Relaxed structures: I4/mmm Bi2O2Se(101) on P42/mnm MgF2(110)

3 cells of Bi2O2Se(101) on 4 of MgF2(110), with [13-1] along [1-12]; the film is strained by +3.9% and +1.1% in the plane and −2.1% along its normal. The learned potential PET-MAD placed the film on the substrate, for up to three pairs of terminations. DFT then relaxed up to 6 Å on each side of the interface, with the rest of the substrate held and the rest of the film rigid, and the same atoms of each slab alone.

The interface (36 Bi, 96 F, 48 Mg, 36 O and 18 Se atoms), relaxed in r2SCAN+rVV10:
234
Lattice="6.0533 6.4861 0 -6.0533 6.4861 0 0 0 56" pbc="T T F"
F -0.003 0.006 7.53
F -3.029 6.492 7.53
F -0.003 6.492 7.53
F 3.024 6.492 7.53
F -1.512 2.018 8.729
F 1.515 2.018 8.729
F -1.511 4.469 8.717
F 1.515 4.469 8.717
Mg -4.542 6.487 8.681
Mg -1.515 6.487 8.681
Mg 1.512 6.487 8.681
Mg 4.538 6.487 8.681
F -1.512 8.504 8.729
F 1.515 8.504 8.729
F -1.511 10.955 8.717
F 1.515 10.955 8.717
Mg -3.025 3.244 8.936
Mg 0.002 3.243 8.936
Mg 3.028 3.244 8.936
Mg 0.002 9.73 8.936
F -3.029 6.482 10.087
F -0.002 6.482 10.087
F 3.025 6.482 10.087
F -0.002 12.968 10.087
F -3.027 3.248 10.843
F 0 3.248 10.843
F 3.027 3.248 10.843
F 0 9.734 10.843
Mg 0 0 12.06
Mg -1.513 3.245 12.14
Mg 1.513 3.245 12.14
F -4.539 5.201 12.098
F -1.513 5.201 12.098
F 1.514 5.201 12.098
F 4.541 5.201 12.098
Mg -3.026 6.486 12.06
Mg 0 6.486 12.06
Mg 3.027 6.486 12.06
F -4.54 7.774 12.092
F -1.513 7.774 12.092
F 1.514 7.774 12.092
F 4.54 7.774 12.092
Mg -1.513 9.731 12.14
Mg 1.513 9.731 12.14
F -3.027 3.243 13.39
F 0 3.243 13.39
F 3.027 3.243 13.39
F 0 9.729 13.39
F 0 0 14.074
F -3.027 6.486 14.074
F 0 6.486 14.074
F 3.027 6.486 14.074
F -1.513 1.963 15.354
F 1.513 1.963 15.354
Mg -3.027 3.243 15.354
Mg 0 3.243 15.354
Mg 3.027 3.243 15.354
F -1.513 4.523 15.354
F 1.513 4.523 15.354
Mg -4.54 6.486 15.354
Mg -1.513 6.486 15.354
Mg 1.513 6.486 15.354
Mg 4.54 6.486 15.354
F -1.513 8.45 15.354
F 1.513 8.45 15.354
Mg 0 9.729 15.354
F -1.513 11.009 15.354
F 1.513 11.009 15.354
F 0 0 16.633
F -3.027 6.486 16.633
F 0 6.486 16.633
F 3.027 6.486 16.633
F -3.027 3.243 17.317
F 0 3.243 17.317
F 3.027 3.243 17.317
F 0 9.729 17.317
Mg 0 0 18.597
Mg -1.513 3.243 18.597
Mg 1.513 3.243 18.597
F -4.54 5.206 18.597
F -1.513 5.206 18.597
F 1.513 5.206 18.597
F 4.54 5.206 18.597
Mg -3.027 6.486 18.597
Mg 0 6.486 18.597
Mg 3.027 6.486 18.597
F -4.54 7.766 18.597
F -1.513 7.766 18.597
F 1.513 7.766 18.597
F 4.54 7.766 18.597
Mg -1.513 9.729 18.597
Mg 1.513 9.729 18.597
F -3.027 3.243 19.876
F 0 3.243 19.876
F 3.027 3.243 19.876
F 0 9.729 19.876
F 0 0 20.56
F -3.027 6.486 20.56
F 0 6.486 20.56
F 3.027 6.486 20.56
F -1.509 1.962 21.843
F 1.513 1.965 21.832
Mg 0.001 3.252 21.828
F -1.518 4.527 21.847
Mg -4.54 6.487 21.774
F -1.51 8.445 21.85
Mg -3.021 9.733 21.838
Mg 3.025 9.722 21.845
F -1.51 11.012 21.842
F 1.515 11.009 21.838
F 1.518 4.532 21.861
Mg -1.483 6.486 21.858
Mg 4.507 6.486 21.852
F 1.51 8.444 21.861
Mg 0.001 9.727 21.858
Mg 1.522 6.49 21.951
F -6.033 6.474 23.077
F -3.058 6.491 23.082
F -0.017 6.488 23.235
F 3.065 6.501 23.233
F 0.004 3.244 23.776
F -3.011 9.716 23.792
F 3.017 9.721 23.805
F 0.001 9.752 23.828
Mg 0.004 0.017 24.958
Mg -3.061 6.52 24.974
Mg -1.498 3.245 25.096
Mg 1.516 3.256 25.068
F -1.606 5.237 25.113
F -4.562 7.748 25.121
F -4.556 5.245 25.245
F 4.604 5.246 25.241
F -1.589 7.742 25.216
F 4.623 7.763 25.21
Mg -1.533 9.723 25.159
Mg 1.531 9.683 25.153
F 1.572 5.261 25.266
F 1.524 7.736 25.251
Mg -0.029 6.502 25.379
Mg 3.086 6.561 25.474
F -2.981 3.259 26.336
F 0.021 3.346 26.293
F 2.978 3.304 26.319
F 0 9.652 26.341
O -0.197 6.153 27.405
O 3.194 6.475 27.604
Bi 1.553 4.932 28.037
Bi -2.063 5.143 28.076
Bi 0.029 11.448 28.125
O -4.291 6.346 28.218
Se -0.55 3.22 29.42
Se 1.66 9.758 29.395
Se -2.283 9.855 29.436
Bi 3.589 7.231 29.59
O 1.578 6.095 29.949
O 5.611 6.159 29.904
O -2.172 6.183 29.996
Bi -4.157 7.224 30.19
Bi -0.135 7.398 30.673
Bi -0.308 11.062 31.642
Bi -2.088 4.305 31.7
Bi 2.031 4.302 31.704
O -4.455 5.785 31.911
O 3.727 5.639 32.033
O -0.357 5.682 32.033
Se 1.501 8.495 32.803
Se -2.421 8.649 32.919
Se -0.452 2.283 32.974
O -2.325 5.125 33.839
O 1.711 5.125 33.839
O -0.307 11.611 33.839
Bi -4.34 6.286 34.22
Bi -0.304 6.286 34.22
Bi 3.732 6.286 34.22
Bi -2.322 3.297 35.245
Bi 1.713 3.297 35.245
Bi -0.305 9.784 35.245
O -0.308 4.47 35.626
O 3.728 4.47 35.626
O 1.71 10.957 35.626
Se -0.311 0.973 36.543
Se -2.329 7.459 36.543
Se 1.706 7.459 36.543
O -2.325 3.935 37.465
O 1.711 3.935 37.465
O -0.307 10.421 37.465
Bi -4.34 5.096 37.846
Bi -0.304 5.096 37.846
Bi 3.732 5.096 37.846
Bi 1.713 2.108 38.87
Bi -0.305 8.594 38.87
Bi 3.731 8.594 38.87
O -0.308 3.281 39.251
O -2.326 9.767 39.251
O 1.71 9.767 39.251
Se -2.329 6.269 40.168
Se 1.706 6.269 40.168
Se 5.742 6.269 40.168
O -2.325 2.745 41.09
O 1.711 2.745 41.09
O -0.307 9.231 41.09
Bi -0.304 3.906 41.471
Bi -2.322 10.393 41.471
Bi 1.714 10.393 41.471
Bi -4.34 7.404 42.496
Bi -0.305 7.404 42.496
Bi 3.731 7.404 42.496
O -0.308 2.091 42.877
O -2.326 8.577 42.877
O 1.71 8.577 42.877
Se -2.329 5.08 43.794
Se 1.706 5.08 43.794
Se -0.311 11.566 43.794
O -4.33 8.094 44.702
O -0.295 8.094 44.702
O 3.741 8.094 44.702
Bi -0.463 2.881 44.995
Bi -2.48 9.367 44.995
Bi 1.555 9.367 44.995
Bi -4.418 6.406 46.302
Bi -0.382 6.406 46.302
Bi 3.653 6.406 46.302
O -0.302 1.067 46.526
O -2.32 7.553 46.526
O 1.716 7.553 46.526
Se -2.124 3.913 47.425
Se 1.912 3.913 47.425
Se -0.106 10.399 47.425
O -4.324 7.198 48.312
O -0.289 7.198 48.312
O 3.747 7.198 48.312
Bi -0.541 1.929 48.501
Bi -2.558 8.415 48.501
Bi 1.477 8.415 48.501

The strained slab of I4/mmm Bi2O2Se(101) alone (36 Bi, 36 O and 18 Se atoms), relaxed in r2SCAN+rVV10:
90
Lattice="6.0533 6.4861 0 -6.0533 6.4861 0 0 0 33.6" pbc="T T F"
Bi -2.15 5.36 6.643
Bi 1.886 5.359 6.643
Bi -0.132 11.846 6.643
O -4.397 6.565 6.827
O -0.361 6.565 6.827
O 3.674 6.565 6.827
Se -0.522 3.391 7.7
Se -2.541 9.877 7.7
Se 1.495 9.877 7.7
O -2.359 6.224 8.607
O 1.676 6.224 8.606
O 5.712 6.224 8.606
Bi -4.3 7.342 8.833
Bi -0.264 7.342 8.833
Bi 3.771 7.342 8.833
Bi -2.129 4.366 10.165
Bi 1.907 4.366 10.165
Bi -0.111 10.852 10.165
O -4.39 5.686 10.451
O -0.355 5.687 10.451
O 3.68 5.687 10.451
Se -0.415 2.242 11.377
Se -2.432 8.729 11.377
Se 1.603 8.728 11.377
O -2.319 5.143 12.291
O 1.717 5.143 12.291
O -0.301 11.629 12.291
Bi -4.334 6.304 12.672
Bi -0.298 6.304 12.672
Bi 3.737 6.304 12.672
Bi -2.317 3.316 13.696
Bi 1.719 3.316 13.696
Bi -0.299 9.802 13.696
O -0.302 4.489 14.077
O 3.734 4.489 14.077
O 1.716 10.975 14.077
Se -0.305 0.992 14.995
Se -2.323 7.478 14.995
Se 1.712 7.478 14.995
O -2.319 3.953 15.917
O 1.717 3.953 15.917
O -0.301 10.439 15.917
Bi -4.334 5.115 16.298
Bi -0.298 5.115 16.298
Bi 3.737 5.115 16.298
Bi 1.719 2.126 17.322
Bi -0.299 8.612 17.322
Bi 3.737 8.612 17.322
O -0.302 3.299 17.703
O -2.32 9.785 17.703
O 1.716 9.785 17.703
Se -2.323 6.288 18.62
Se 1.712 6.288 18.62
Se 5.748 6.288 18.62
O -2.319 2.763 19.542
O 1.717 2.763 19.542
O -0.301 9.249 19.542
Bi -0.298 3.925 19.923
Bi -2.316 10.411 19.923
Bi 1.72 10.411 19.923
Bi -4.334 7.422 20.947
Bi -0.299 7.422 20.947
Bi 3.737 7.422 20.947
O -0.302 2.109 21.328
O -2.32 8.595 21.328
O 1.716 8.595 21.328
Se -2.323 5.098 22.246
Se 1.712 5.098 22.246
Se -0.305 11.584 22.246
O -4.324 8.113 23.154
O -0.289 8.113 23.154
O 3.747 8.113 23.154
Bi -0.457 2.899 23.447
Bi -2.474 9.385 23.447
Bi 1.561 9.385 23.447
Bi -4.412 6.424 24.753
Bi -0.376 6.424 24.753
Bi 3.659 6.424 24.753
O -0.296 1.085 24.977
O -2.314 7.571 24.977
O 1.722 7.571 24.977
Se -2.118 3.932 25.877
Se 1.918 3.932 25.877
Se -0.1 10.418 25.877
O -4.318 7.217 26.764
O -0.283 7.217 26.764
O 3.753 7.217 26.764
Bi -0.535 1.947 26.953
Bi -2.552 8.433 26.953
Bi 1.483 8.433 26.953
